Relaxed structures: R-3c AlF3(10-14) on F-43m ZnSe(110)

2 cells of AlF3(10-14) on 3 of ZnSe(110), with [20-2-1] along [1-1-2]; the film is strained by +1.9% and −0.2% in the plane and −0.8% along its normal. The learned potential PET-MAD placed the film on the substrate, for up to three pairs of terminations. DFT then relaxed up to 6 Å on each side of the interface, with the rest of the substrate held and the rest of the film rigid, and the same atoms of each slab alone.

The strained slab of R-3c AlF3(10-14) alone (32 Al and 96 F atoms), relaxed in r2SCAN+rVV10:
128
Lattice="3.9914 5.6447 0 -7.9828 5.6447 0 0 0 33.6" pbc="T T F"
F -4.428 6.507 6.712
F -0.318 3.533 6.783
F 0.414 7.246 6.763
F -3.577 10.105 6.763
Al -0.805 4.153 8.223
Al -4.811 7.009 8.22
Al 1.114 7.029 8.225
Al -2.872 9.866 8.223
F -2.24 3.063 8.318
F 0.558 5.316 8.318
F -6.222 5.895 8.342
F -3.43 8.158 8.343
F -1.821 5.376 9.063
F 2.604 6.479 9.067
F -5.83 8.212 9.072
F -1.389 9.311 9.074
F -4.155 6.167 9.634
F -0.166 3.357 9.663
F 0.136 7.368 9.659
F -3.854 10.196 9.654
Al 1.256 2.891 10.629
F -3.359 4.029 10.639
Al -2.733 5.714 10.612
Al 3.216 5.737 10.621
F -2.155 7.412 10.644
Al -0.774 8.561 10.62
F 0.637 1.201 10.655
F 1.826 4.595 10.651
F -1.741 1.261 11.583
F -5.732 4.087 11.582
F -1.306 5.208 11.586
F -5.295 8.026 11.584
F 0.304 3.252 12.128
F -3.702 6.079 12.105
F -0.113 7.775 12.116
F -4.103 10.601 12.118
F -2.075 3.308 13.081
Al -0.673 4.436 13.091
F 0.729 5.56 13.093
F -6.066 6.131 13.081
Al -4.665 7.259 13.091
Al 1.324 7.257 13.092
F -3.263 8.382 13.093
Al -2.668 10.08 13.092
F -1.231 1.109 14.079
F -5.223 3.932 14.079
F -1.634 5.614 14.076
F -5.626 8.437 14.076
F -0.023 3.665 14.584
F -4.015 6.488 14.584
F 0.375 7.611 14.584
F -3.616 10.434 14.584
F 0.811 1.442 15.569
Al 1.406 3.14 15.568
F -3.18 4.265 15.569
F 1.999 4.836 15.556
Al -2.586 5.962 15.568
Al 3.4 5.964 15.566
F -1.992 7.658 15.556
Al -0.591 8.786 15.566
F -1.552 1.497 16.552
F -5.544 4.319 16.552
F -1.149 5.459 16.554
F -5.14 8.282 16.554
F 0.457 3.494 17.059
F -3.534 6.316 17.059
F 0.059 8.015 17.059
F -3.933 10.838 17.059
Al -2.503 1.845 18.044
F -1.91 3.541 18.032
Al -6.495 4.668 18.044
Al -0.509 4.669 18.042
F 0.893 5.792 18.044
F -5.902 6.363 18.032
Al -4.5 7.491 18.042
F -3.098 8.615 18.044
F -1.067 1.342 19.03
F -5.058 4.164 19.03
F -1.47 5.847 19.027
F -5.461 8.669 19.027
F 0.141 3.898 19.535
F -3.85 6.72 19.535
F 0.54 7.844 19.535
F -3.452 10.666 19.535
Al -0.427 0.552 20.517
F 0.975 1.675 20.52
Al -4.418 3.374 20.517
Al 1.57 3.373 20.519
F -3.016 4.497 20.52
F 2.163 5.068 20.507
Al -2.421 6.195 20.519
F -1.828 7.891 20.507
F -1.394 1.723 21.504
F -5.386 4.546 21.504
F -0.995 5.682 21.515
F -4.986 8.504 21.515
F 0.63 3.717 22.029
F -3.362 6.54 22.029
F 0.203 8.247 22.032
F -3.788 11.07 22.032
Al -2.355 2.084 22.995
F -1.745 3.776 22.968
Al -6.347 4.906 22.995
Al -0.336 4.888 23.001
F 1.053 6.028 22.974
F -5.736 6.598 22.968
Al -4.328 7.71 23.001
F -2.938 8.85 22.974
F -0.934 1.638 23.981
F -4.925 4.461 23.981
F -1.228 6.068 24.003
F -5.22 8.891 24.003
F -3.251 2.408 24.547
F 0.271 4.142 24.546
F -7.243 5.23 24.547
F -3.72 6.964 24.546
F 1.143 1.908 25.277
F -2.849 4.731 25.277
F 2.349 5.288 25.263
F -1.642 8.11 25.263
Al -0.272 0.798 25.395
Al -4.263 3.62 25.395
Al 1.736 3.597 25.41
Al -2.255 6.419 25.41
F -0.658 1.278 26.92
F -4.649 4.101 26.92
F 2.18 3.476 26.986
F -1.812 6.298 26.986

The interface (32 Al, 96 F, 30 Se and 30 Zn atoms), relaxed in r2SCAN+rVV10:
188
Lattice="3.9914 5.6447 0 -7.9828 5.6447 0 0 0 53.76" pbc="T T F"
Se -3.995 4.356 7.04
Se -0.003 4.356 7.04
Se -3.995 10.001 7.04
Zn -2 3.236 7.672
Zn 1.991 3.236 7.672
Zn -2 8.88 7.672
Zn -3.991 5.633 9.108
Zn 0.001 5.633 9.108
Zn -3.991 11.277 9.108
Se -5.988 7.052 9.21
Se -1.996 7.052 9.21
Se 1.995 7.052 9.21
Zn -1.994 2.833 11.208
Zn 1.997 2.833 11.208
Se -3.991 4.252 11.165
Se 0 4.252 11.165
Zn -1.994 8.478 11.208
Se -3.991 9.897 11.165
Zn 0 0 13.178
Se -1.996 1.411 13.178
Zn -3.991 5.645 13.178
Zn 0 5.645 13.178
Se -5.987 7.056 13.178
Se -1.996 7.056 13.178
Zn -1.996 2.822 15.174
Zn 1.996 2.822 15.174
Se -3.991 4.234 15.174
Se 0 4.234 15.174
Zn -1.996 8.467 15.174
Se -3.991 9.878 15.174
Zn 0 0 17.169
Se -1.996 1.411 17.169
Zn -3.991 5.645 17.169
Zn 0 5.645 17.169
Se -5.987 7.056 17.169
Se -1.996 7.056 17.169
Zn -1.996 2.822 19.165
Zn 1.996 2.822 19.165
Se -3.991 4.234 19.165
Se 0 4.234 19.165
Zn -1.996 8.467 19.165
Se -3.991 9.878 19.165
Zn -3.986 5.632 21.144
Zn -0.007 5.723 21.107
Se -5.979 7.036 21.099
Se -1.959 1.443 21.215
Se -2.028 7.088 21.228
Zn -3.976 11.27 21.168
Zn 1.98 2.828 23.049
Se -4.021 4.147 23.089
Se 0.043 4.312 23.083
Zn -1.934 2.907 23.225
Se -3.989 9.86 23.178
Zn -2.027 8.395 23.367
Zn -0.006 0.319 24.816
Zn -4.164 5.821 24.793
Zn 0.128 5.822 24.956
Se -6.035 7.243 25.05
Se -1.981 1.655 25.369
Se -2.013 6.858 25.365
F -4.764 4.336 26.245
F 0.372 4.413 26.459
F -3.991 11.23 26.965
F -4.279 7.669 27.16
Al -0.842 1.174 27.848
F 0.503 2.387 27.838
Al -4.822 4.346 27.935
Al -2.862 7.141 27.885
Al 1.107 4.064 27.955
F -3.368 5.383 27.959
F 1.714 5.752 28.006
F -2.125 8.781 27.959
F -1.806 2.448 28.754
F -5.802 5.474 28.829
F -1.371 6.506 28.77
F -5.436 9.227 28.836
F -4.072 3.378 29.21
F 0.071 4.466 29.304
F -0.21 0.585 29.428
F -3.668 7.368 29.514
Al -2.717 2.859 30.283
F -2.158 4.566 30.309
Al -0.787 5.721 30.301
F 0.628 6.826 30.309
F -3.357 9.692 30.327
Al -6.754 5.734 30.359
F -6.137 7.41 30.384
Al -4.724 8.523 30.36
F -1.319 2.359 31.293
F 2.275 4.067 31.311
F -5.313 5.196 31.304
F -1.721 6.874 31.309
F -3.722 3.253 31.754
F -0.094 4.927 31.784
F 0.295 0.416 31.851
F -4.115 7.779 31.883
Al -0.673 1.596 32.802
F 0.729 2.72 32.805
Al -4.664 4.418 32.802
Al 1.324 4.417 32.804
F -3.262 5.542 32.805
F 1.917 6.113 32.792
Al -2.667 7.239 32.804
F -2.074 8.935 32.792
F -1.634 2.774 33.788
F 2.761 3.914 33.79
F -5.625 5.597 33.788
F -1.231 6.736 33.79
F -0.023 0.825 34.295
F -4.014 3.648 34.295
F 0.376 4.771 34.295
F -3.616 7.593 34.295
Al -2.585 3.122 35.279
F -1.992 4.818 35.268
Al -6.577 5.944 35.279
Al -0.59 5.946 35.278
F 0.812 7.069 35.28
F -5.983 7.64 35.268
Al -4.582 8.768 35.278
F -3.18 9.892 35.28
F -1.148 2.619 36.266
F 2.44 4.302 36.263
F -5.14 5.441 36.266
F -1.552 7.124 36.263
F 0.458 0.654 36.771
F -3.534 3.476 36.771
F 0.059 5.175 36.771
F -3.932 7.997 36.771
F 2.082 6.345 37.743
F -1.91 9.168 37.743
Al -0.508 1.829 37.754
F 0.894 2.952 37.756
Al 1.489 4.65 37.755
Al -4.5 4.651 37.754
F -3.098 5.774 37.756
Al -2.503 7.472 37.755
F -1.469 3.007 38.739
F 2.925 4.146 38.742
F -5.461 5.829 38.739
F -1.066 6.969 38.742
F 0.142 1.058 39.246
F -3.85 3.88 39.246
F 0.54 5.004 39.247
F -3.451 7.826 39.247
Al -2.421 3.355 40.231
F -1.827 5.051 40.219
Al -6.412 6.177 40.231
Al -0.426 6.178 40.229
F 0.976 7.302 40.231
F -5.819 7.873 40.219
Al -4.418 9.001 40.229
F -3.016 10.124 40.231
F -0.997 2.84 41.223
F 2.6 4.531 41.22
F -4.989 5.662 41.223
F -1.392 7.353 41.22
F -3.358 3.7 41.735
F 0.207 5.399 41.735
F -7.349 6.523 41.735
F -3.784 8.221 41.735
Al -0.334 2.046 42.71
F 1.049 3.196 42.687
Al -4.325 4.868 42.71
Al 1.636 4.892 42.711
F -2.942 6.019 42.687
F 2.251 6.579 42.677
Al -2.356 7.714 42.711
F -1.741 9.401 42.677
F -1.224 3.227 43.707
F 3.055 4.431 43.69
F -5.215 6.05 43.707
F -0.936 7.254 43.69
F 0.266 1.296 44.255
F -3.726 4.118 44.255
F 0.735 5.218 44.256
F -3.257 8.04 44.256
F -1.659 5.275 44.974
F 1.126 7.538 44.98
F -5.65 8.097 44.974
F -2.865 10.36 44.98
Al -2.256 3.579 45.116
Al -6.247 6.401 45.116
Al -0.282 6.419 45.112
Al -4.273 9.241 45.112
F -1.795 3.441 46.684
F -5.787 6.264 46.684
F -0.634 6.867 46.658
F -4.625 9.69 46.658

The strained slab of R-3c AlF3(10-14) alone (32 Al and 96 F atoms), relaxed in r2SCAN+rVV10:
128
Lattice="3.9914 5.6447 0 -7.9828 5.6447 0 0 0 33.6" pbc="T T F"
F -0.434 0.882 6.711
F 0.488 4.407 6.747
F -4.27 3.512 6.804
F -3.706 7.294 6.838
Al -0.815 1.364 8.23
Al -4.778 4.143 8.233
Al 1.143 4.203 8.236
Al -2.891 7.036 8.242
F -3.417 5.316 8.332
F -2.229 8.707 8.314
F 0.57 2.502 8.372
F 1.776 5.879 8.356
F -1.833 2.567 9.085
F -5.795 5.366 9.071
F -1.395 6.486 9.079
F -5.357 9.292 9.083
F -0.14 0.507 9.631
F 0.132 4.556 9.646
F -4.161 3.342 9.679
F -3.84 7.356 9.691
Al -2.731 2.886 10.64
Al -6.712 5.706 10.623
Al -0.771 5.734 10.628
Al -4.755 8.556 10.64
F -2.153 4.585 10.657
F 0.638 6.845 10.653
F -6.131 7.402 10.66
F -3.343 9.665 10.656
F -1.298 2.37 11.595
F 2.259 4.083 11.594
F -5.291 5.19 11.597
F -1.73 6.9 11.602
F 0.297 0.426 12.116
F -3.686 3.247 12.138
F -0.106 4.943 12.126
F -4.097 7.774 12.138
Al -0.668 1.603 13.106
F 0.734 2.726 13.108
Al -4.659 4.425 13.106
Al 1.329 4.424 13.107
F -3.257 5.548 13.108
F 1.922 6.119 13.095
Al -2.662 7.246 13.107
F -2.069 8.942 13.095
F -1.629 2.781 14.091
F 2.766 3.921 14.094
F -5.62 5.603 14.091
F -1.226 6.743 14.094
F -0.018 0.832 14.598
F -4.01 3.654 14.598
F 0.381 4.778 14.599
F -3.611 7.6 14.599
Al -2.58 3.129 15.583
F -1.987 4.824 15.571
Al -6.572 5.951 15.583
Al -0.586 5.953 15.581
F 0.816 7.076 15.583
F -5.978 7.647 15.571
Al -4.577 8.775 15.581
F -3.175 9.898 15.583
F -1.143 2.626 16.569
F 2.445 4.308 16.567
F -5.135 5.448 16.569
F -1.547 7.131 16.567
F 0.463 0.66 17.074
F -3.529 3.483 17.074
F 0.064 5.181 17.074
F -3.927 8.004 17.074
F 2.087 6.352 18.047
F -1.905 9.174 18.047
Al -0.503 1.835 18.057
F 0.899 2.959 18.059
Al -4.495 4.658 18.057
Al 1.494 4.656 18.058
F -3.093 5.781 18.059
Al -2.498 7.479 18.058
F -1.464 3.013 19.042
F 2.93 4.153 19.045
F -5.456 5.836 19.042
F -1.061 6.976 19.045
F 0.146 1.064 19.55
F -3.845 3.887 19.55
F 0.545 5.01 19.55
F -3.446 7.832 19.55
Al -2.416 3.361 20.534
F -1.823 5.057 20.522
Al -6.407 6.184 20.534
Al -0.421 6.185 20.532
F 0.981 7.308 20.535
F -5.814 7.879 20.522
Al -4.413 9.008 20.532
F -3.011 10.131 20.535
F -0.992 2.846 21.526
F 2.605 4.537 21.523
F -4.984 5.669 21.526
F -1.387 7.36 21.523
F -3.353 3.707 22.038
F 0.212 5.406 22.038
F -7.344 6.529 22.038
F -3.78 8.228 22.038
Al -0.329 2.053 23.013
F 1.054 3.203 22.99
Al -4.321 4.875 23.013
Al 1.641 4.899 23.014
F -2.938 6.025 22.99
F 2.255 6.586 22.98
Al -2.351 7.721 23.014
F -1.736 9.408 22.98
F -1.219 3.234 24.01
F 3.06 4.438 23.993
F -5.21 6.056 24.01
F -0.931 7.26 23.993
F 0.271 1.302 24.559
F -3.721 4.125 24.559
F 0.74 5.225 24.56
F -3.252 8.047 24.56
F -1.654 5.281 25.277
F 1.131 7.544 25.284
F -5.646 8.104 25.277
F -2.86 10.367 25.284
Al -2.251 3.585 25.419
Al -6.242 6.407 25.419
Al -0.277 6.425 25.416
Al -4.268 9.248 25.416
F -1.791 3.448 26.988
F -5.782 6.27 26.988
F -0.629 6.874 26.961
F -4.62 9.696 26.961

The interface (32 Al, 96 F, 30 Se and 30 Zn atoms), relaxed in r2SCAN+rVV10:
188
Lattice="3.9914 5.6447 0 -7.9828 5.6447 0 0 0 53.76" pbc="T T F"
Se -3.995 4.356 6.978
Se -0.003 4.356 6.978
Se -3.995 10.001 6.978
Zn -2 3.236 7.611
Zn 1.991 3.236 7.611
Zn -2 8.88 7.611
Zn -3.991 5.633 9.047
Zn 0.001 5.633 9.047
Zn -3.991 11.277 9.047
Se -5.988 7.052 9.149
Se -1.996 7.052 9.149
Se 1.995 7.052 9.149
Zn -1.994 2.833 11.147
Zn 1.997 2.833 11.147
Se -3.991 4.252 11.103
Se 0 4.252 11.103
Zn -1.994 8.478 11.147
Se -3.991 9.897 11.103
Zn 0 0 13.117
Se -1.996 1.411 13.117
Zn -3.991 5.645 13.117
Zn 0 5.645 13.117
Se -5.987 7.056 13.117
Se -1.996 7.056 13.117
Zn -1.996 2.822 15.112
Zn 1.996 2.822 15.112
Se -3.991 4.234 15.112
Se 0 4.234 15.112
Zn -1.996 8.467 15.112
Se -3.991 9.878 15.112
Zn 0 0 17.108
Se -1.996 1.411 17.108
Zn -3.991 5.645 17.108
Zn 0 5.645 17.108
Se -5.987 7.056 17.108
Se -1.996 7.056 17.108
Zn -1.996 2.822 19.104
Zn 1.996 2.822 19.104
Se -3.991 4.234 19.104
Se 0 4.234 19.104
Zn -1.996 8.467 19.104
Se -3.991 9.878 19.104
Zn -0.002 0.083 21.042
Se -1.989 7.044 21.045
Zn -3.971 5.629 21.098
Zn 0.003 5.64 21.079
Se -2.024 1.445 21.176
Se -5.944 7.093 21.157
Se -0.026 4.135 23.014
Zn -2.001 8.477 23.007
Se -3.935 9.976 23.026
Se -3.986 4.214 23.098
Zn -5.908 8.571 23.158
Zn -2.031 2.747 23.326
Zn -0.166 5.781 24.729
Zn -4.01 5.976 24.71
Zn -7.821 5.844 24.904
Se -2.026 7.208 24.982
Se 1.983 6.849 25.332
Se -5.969 7.358 25.326
F -0.852 4.3 26.194
F -3.437 9.993 26.282
F -4.016 5.548 26.75
F -0.228 8.103 26.933
F -3.492 8.018 27.741
F 0.49 5.55 27.753
Al -4.783 6.748 27.762
Al 1.014 7.296 27.759
Al -0.794 4.329 27.889
F -6.241 5.727 27.935
Al -2.916 9.706 27.875
F -2.125 3.194 28.025
F 0.2 3.21 28.795
F -4.208 10.22 28.923
F 2.335 6.61 28.984
F -5.581 7.854 29.046
F -3.969 5.936 29.106
F -1.718 9.304 29.113
F -1.542 5.218 29.222
F -0.008 7.42 29.218
F 0.502 1.087 30.28
Al 1.162 2.748 30.274
F 1.742 4.443 30.319
Al 3.105 5.599 30.27
F -3.452 3.895 30.429
Al -2.866 5.594 30.418
F -2.278 7.287 30.432
Al -0.843 8.378 30.407
F -0.217 3.284 31.362
F -3.921 10.151 31.397
F -4.223 6.077 31.474
F 0.01 7.293 31.529
F 2.399 6.453 31.71
F -5.808 8.019 31.732
F -1.822 5.226 31.822
F -1.558 9.28 31.784
F -2.312 2.975 32.857
Al -0.911 4.099 32.869
F 0.491 5.226 32.87
F -6.303 5.797 32.857
Al -4.902 6.922 32.869
Al 1.083 6.922 32.867
F -3.5 8.048 32.87
Al -2.908 9.745 32.867
F 0.043 2.913 33.855
F -3.949 5.735 33.855
F -0.348 7.436 33.853
F -4.339 10.258 33.853
F -1.561 4.876 34.36
F 2.027 6.567 34.36
F -5.552 7.698 34.36
F -1.965 9.389 34.36
F 0.409 0.876 35.345
Al 1.001 2.572 35.343
F -3.582 3.699 35.345
F 1.597 4.27 35.333
Al -2.99 5.395 35.343
Al 2.998 5.394 35.344
F -2.394 7.092 35.333
Al -0.993 8.217 35.344
F -0.43 3.086 36.328
F -4.421 5.908 36.328
F -0.04 7.03 36.331
F -4.031 9.852 36.331
F -2.047 5.039 36.836
F 2.349 6.17 36.836
F -6.038 7.862 36.836
F -1.643 8.993 36.836
F -2.476 2.742 37.808
Al -1.075 3.867 37.82
F 0.327 4.994 37.821
F -6.468 5.565 37.808
Al -5.067 6.689 37.82
Al 0.919 6.69 37.819
F -3.664 7.816 37.821
Al -3.073 9.512 37.819
F -0.122 2.68 38.807
F -4.113 5.502 38.807
F -0.512 7.203 38.804
F -4.504 10.026 38.804
F -1.725 4.643 39.312
F 1.862 6.334 39.311
F -5.716 7.465 39.312
F -2.129 9.157 39.311
F 0.245 0.644 40.296
Al 0.837 2.34 40.294
F -3.747 3.466 40.296
F 1.433 4.037 40.284
Al -3.155 5.162 40.294
Al 2.834 5.162 40.296
F -2.558 6.86 40.284
Al -1.157 7.984 40.296
F -0.593 2.857 41.279
F -4.584 5.679 41.279
F -0.197 6.807 41.282
F -4.188 9.63 41.282
F -2.218 4.826 41.806
F 2.19 5.932 41.802
F -6.209 7.648 41.806
F -1.801 8.754 41.802
F -2.647 2.506 42.744
F -6.638 5.329 42.744
Al -1.254 3.646 42.769
F 0.151 4.762 42.751
Al -5.246 6.468 42.769
Al 0.765 6.451 42.774
F -3.84 7.584 42.751
Al -3.226 9.273 42.774
F -0.352 2.466 43.757
F -4.344 5.288 43.757
F -0.647 6.901 43.764
F -4.638 9.723 43.764
F -1.863 4.387 44.313
F 1.678 6.136 44.316
F -5.854 7.209 44.313
F -2.313 8.959 44.316
F 0.075 0.417 45.047
F -3.917 3.24 45.047
F 1.274 3.798 45.045
F -2.718 6.62 45.045
Al 0.663 2.117 45.172
Al -3.329 4.94 45.172
Al 2.675 4.925 45.175
Al -1.317 7.747 45.175
F 0.131 2.289 46.724
F 2.978 4.514 46.736
F -3.86 5.112 46.724
F -1.013 7.336 46.736

The strained slab of R-3c AlF3(10-14) alone (32 Al and 96 F atoms), relaxed in r2SCAN+rVV10:
128
Lattice="3.9914 5.6447 0 -7.9828 5.6447 0 0 0 33.6" pbc="T T F"
F -1.088 4.83 6.711
F -2.105 9.788 6.729
F 2.079 6.874 6.831
F -5.24 7.81 6.803
Al -0.742 4.352 8.235
Al -2.719 9.982 8.235
F -2.138 3.218 8.349
Al 1.32 7.143 8.261
Al -4.772 7.21 8.251
F -3.341 8.298 8.347
F 0.665 5.474 8.374
F -6.128 6.041 8.359
F 0.255 3.145 9.099
F -3.745 5.986 9.079
F -0.181 7.699 9.085
F -4.193 10.533 9.093
F -1.422 5.197 9.638
F -1.704 9.625 9.645
F 2.285 6.831 9.705
F -5.4 8.02 9.687
Al -2.835 5.649 10.629
Al -0.803 8.446 10.632
F 0.581 1.125 10.678
Al 1.159 2.825 10.651
F -3.414 3.951 10.66
F 1.774 4.516 10.672
Al 3.188 5.624 10.651
F -2.208 7.331 10.659
F -0.269 3.341 11.606
F -4.256 6.169 11.602
F 0.16 7.275 11.601
F -3.835 10.088 11.603
F -1.869 5.283 12.124
F 2.528 6.403 12.147
F -5.867 8.114 12.149
F -1.468 9.232 12.129
F -2.305 2.982 13.1
Al -0.904 4.107 13.111
F 0.498 5.234 13.112
F -6.296 5.805 13.1
Al -4.895 6.929 13.111
Al 1.09 6.93 13.11
F -3.493 8.056 13.112
Al -2.901 9.752 13.11
F 0.049 2.92 14.098
F -3.942 5.742 14.098
F -0.341 7.443 14.095
F -4.332 10.266 14.095
F -1.554 4.883 14.603
F 2.034 6.574 14.602
F -5.545 7.705 14.603
F -1.958 9.397 14.602
F 0.416 0.884 15.587
Al 1.008 2.58 15.585
F -3.575 3.706 15.587
F 1.604 4.277 15.575
Al -2.983 5.402 15.585
Al 3.006 5.402 15.587
F -2.387 7.1 15.575
Al -0.986 8.224 15.587
F -0.423 3.094 16.571
F -4.415 5.916 16.571
F -0.033 7.037 16.573
F -4.024 9.86 16.573
F -2.04 5.047 17.078
F 2.356 6.178 17.078
F -6.031 7.869 17.078
F -1.636 9 17.078
F -2.469 2.75 18.051
Al -1.068 3.874 18.062
F 0.334 5.001 18.063
F -6.461 5.572 18.051
Al -5.06 6.697 18.062
Al 0.926 6.697 18.061
F -3.658 7.823 18.063
Al -3.066 9.52 18.061
F -0.115 2.688 19.049
F -4.106 5.51 19.049
F -0.505 7.211 19.046
F -4.497 10.033 19.046
F -1.718 4.651 19.554
F 1.869 6.342 19.554
F -5.709 7.473 19.554
F -2.122 9.164 19.554
F 0.252 0.651 20.539
Al 0.844 2.348 20.536
F -3.74 3.474 20.539
F 1.44 4.045 20.526
Al -3.148 5.17 20.536
Al 2.841 5.169 20.538
F -2.551 6.867 20.526
Al -1.15 7.992 20.538
F -0.586 2.864 21.521
F -4.577 5.686 21.521
F -0.19 6.815 21.524
F -4.181 9.637 21.524
F -2.211 4.834 22.049
F 2.197 5.939 22.044
F -6.202 7.656 22.049
F -1.794 8.762 22.044
F -2.64 2.514 22.986
Al -1.248 3.654 23.011
F 0.158 4.769 22.993
F -6.631 5.336 22.986
Al -5.239 6.476 23.011
Al 0.773 6.458 23.016
F -3.833 7.591 22.993
Al -3.219 9.281 23.016
F -0.345 2.473 23.999
F -4.337 5.296 23.999
F -0.64 6.908 24.006
F -4.631 9.73 24.006
F -1.856 4.394 24.556
F 1.685 6.144 24.558
F -5.848 7.217 24.556
F -2.307 8.966 24.558
F 0.082 0.425 25.289
F -3.91 3.247 25.289
F 1.28 3.806 25.288
F -2.711 6.628 25.288
Al 0.67 2.125 25.414
Al -3.322 4.947 25.414
Al 2.682 4.932 25.417
Al -1.31 7.755 25.417
F 0.138 2.297 26.967
F 2.985 4.521 26.978
F -3.853 5.119 26.967
F -1.006 7.344 26.978
